Relaxed structures: F-43m GaP(110) on Fm-3m RaF2(110)

3 cells of GaP(110) on 2 of RaF2(110), with [1-1-2] along [001]; the film is strained by −4.5% and −4.5% in the plane and +2.9% along its normal. The learned potential PET-MAD placed the film on the substrate, for up to three pairs of terminations. DFT then relaxed up to 6 Å on each side of the interface, with the rest of the substrate held and the rest of the film rigid, and the same atoms of each slab alone.

The interface (36 F, 30 Ga, 30 P and 18 Ra atoms), relaxed in r2SCAN+rVV10:
114
Lattice="0 6.3551 0 -8.9874 0 0 0 0 53.76" pbc="T T F"
Ra -4.522 0.005 7.119
Ra -0.029 0.005 7.119
F -6.766 1.485 7.215
F -2.272 1.485 7.215
F -6.764 4.889 7.246
F -2.27 4.889 7.246
Ra -6.747 3.18 9.293
Ra -2.254 3.18 9.293
F -4.497 1.546 9.362
F -0.004 1.546 9.362
F -4.497 4.803 9.37
F -0.004 4.803 9.37
Ra -4.494 0 11.682
Ra 0 0 11.682
F -6.741 1.589 11.682
F -2.247 1.589 11.682
F -6.741 4.766 11.682
F -2.247 4.766 11.682
F -4.494 1.589 13.929
F 0 1.589 13.929
Ra -6.741 3.178 13.929
Ra -2.247 3.178 13.929
F -4.494 4.766 13.929
F 0 4.766 13.929
Ra -4.494 0 16.175
Ra 0 0 16.175
F -6.741 1.589 16.175
F -2.247 1.589 16.175
F -6.741 4.766 16.175
F -2.247 4.766 16.175
F -4.494 1.589 18.422
F 0 1.589 18.422
Ra -6.741 3.178 18.422
Ra -2.247 3.178 18.422
F -4.494 4.766 18.422
F 0 4.766 18.422
Ra -4.511 0.001 20.671
Ra -0.013 0.004 20.657
F -6.75 1.596 20.682
F -2.269 1.601 20.689
F -6.752 4.755 20.694
F -2.265 4.772 20.67
F -0.018 1.582 22.91
F -0.04 4.766 22.898
F -4.538 1.576 22.951
Ra -6.764 3.177 23.011
Ra -2.285 3.2 22.985
F -4.505 4.819 22.952
F -2.273 1.506 25.045
F -6.738 4.95 24.988
Ra -0.048 6.339 25.025
Ra -4.52 0.059 25.103
F -2.305 4.858 25.164
F -6.822 1.541 25.263
P -4.352 3.066 28.108
P -1.335 0.975 28.185
P -7.347 5.208 28.157
Ga -2.169 3.013 28.724
Ga -8.13 0.89 28.801
Ga -5.179 5.06 28.811
Ga -1.925 0.133 30.311
Ga -4.918 2.249 30.278
Ga -7.935 4.388 30.303
P -4.227 0.056 30.412
P -7.211 2.208 30.431
P -1.242 4.296 30.401
P -1.244 1.107 32.348
P -4.241 3.219 32.335
P -7.24 5.348 32.347
Ga -7.94 1.174 32.396
Ga -1.951 3.289 32.39
Ga -4.947 5.402 32.396
P -4.226 0.068 34.35
Ga -1.943 0.121 34.351
P -7.222 2.187 34.35
Ga -4.939 2.24 34.351
P -1.23 4.305 34.35
Ga -7.935 4.358 34.351
P -1.23 1.127 36.328
Ga -7.935 1.18 36.328
P -4.226 3.246 36.328
Ga -1.943 3.299 36.328
P -7.222 5.364 36.328
Ga -4.939 5.417 36.328
P -4.226 0.068 38.306
Ga -1.943 0.121 38.306
P -7.222 2.187 38.306
Ga -4.939 2.24 38.306
P -1.23 4.305 38.306
Ga -7.935 4.358 38.306
P -1.23 1.127 40.283
Ga -7.935 1.18 40.284
P -4.226 3.246 40.283
Ga -1.943 3.299 40.284
P -7.222 5.364 40.283
Ga -4.939 5.417 40.284
Ga -1.954 0.102 42.227
Ga -4.95 2.221 42.227
Ga -7.945 4.339 42.227
P -4.242 0.045 42.282
P -7.238 2.163 42.282
P -1.246 4.282 42.282
P -1.232 1.119 44.193
P -4.228 3.237 44.193
P -7.224 5.356 44.193
Ga -7.929 1.18 44.327
Ga -1.938 3.298 44.327
Ga -4.933 5.417 44.327
Ga -5.163 1.917 45.823
Ga -8.159 4.036 45.823
Ga -2.167 6.154 45.823
P -7.335 2.024 46.465
P -1.343 4.142 46.465
P -4.339 6.261 46.465

The strained slab of F-43m GaP(110) alone (30 Ga and 30 P atoms), relaxed in r2SCAN+rVV10:
60
Lattice="0 6.3551 0 -8.9874 0 0 0 0 32" pbc="T T F"
P -1.416 0.953 6.834
P -4.412 3.072 6.834
P -7.407 5.19 6.834
Ga -8.23 0.849 7.482
Ga -2.238 2.968 7.482
Ga -5.234 5.086 7.482
Ga -2.002 0.124 8.979
Ga -4.998 2.242 8.978
Ga -7.994 4.36 8.978
P -4.297 0.056 9.107
P -7.293 2.175 9.106
P -1.301 4.293 9.106
P -1.316 1.096 11.025
P -4.312 3.215 11.025
P -7.308 5.333 11.025
Ga -8.013 1.158 11.081
Ga -2.021 3.276 11.081
Ga -5.017 5.395 11.081
P -4.297 0.06 13.033
Ga -2.014 0.113 13.033
P -7.293 2.178 13.033
Ga -5.009 2.231 13.033
Ga -8.005 4.349 13.033
P -1.301 4.296 13.033
P -1.301 1.119 15.01
Ga -8.005 1.172 15.011
P -4.297 3.237 15.01
Ga -2.014 3.29 15.011
P -7.293 5.356 15.01
Ga -5.009 5.409 15.011
P -4.297 0.06 16.988
Ga -2.014 0.113 16.989
P -7.293 2.178 16.988
Ga -5.009 2.231 16.989
Ga -8.005 4.349 16.989
P -1.301 4.296 16.988
P -1.301 1.119 18.966
Ga -8.005 1.172 18.966
P -4.297 3.237 18.966
Ga -2.014 3.29 18.966
P -7.293 5.356 18.966
Ga -5.009 5.409 18.966
Ga -2.024 0.094 20.909
Ga -5.02 2.212 20.909
Ga -8.016 4.33 20.909
P -4.312 0.037 20.965
P -7.308 2.155 20.965
P -1.317 4.273 20.965
P -1.303 1.111 22.876
P -4.298 3.229 22.876
P -7.294 5.347 22.876
Ga -8 1.171 23.009
Ga -2.008 3.29 23.009
Ga -5.004 5.408 23.009
Ga -5.233 1.909 24.506
Ga -8.229 4.027 24.506
Ga -2.237 6.146 24.506
P -7.405 2.015 25.147
P -1.413 4.134 25.147
P -4.409 6.252 25.147
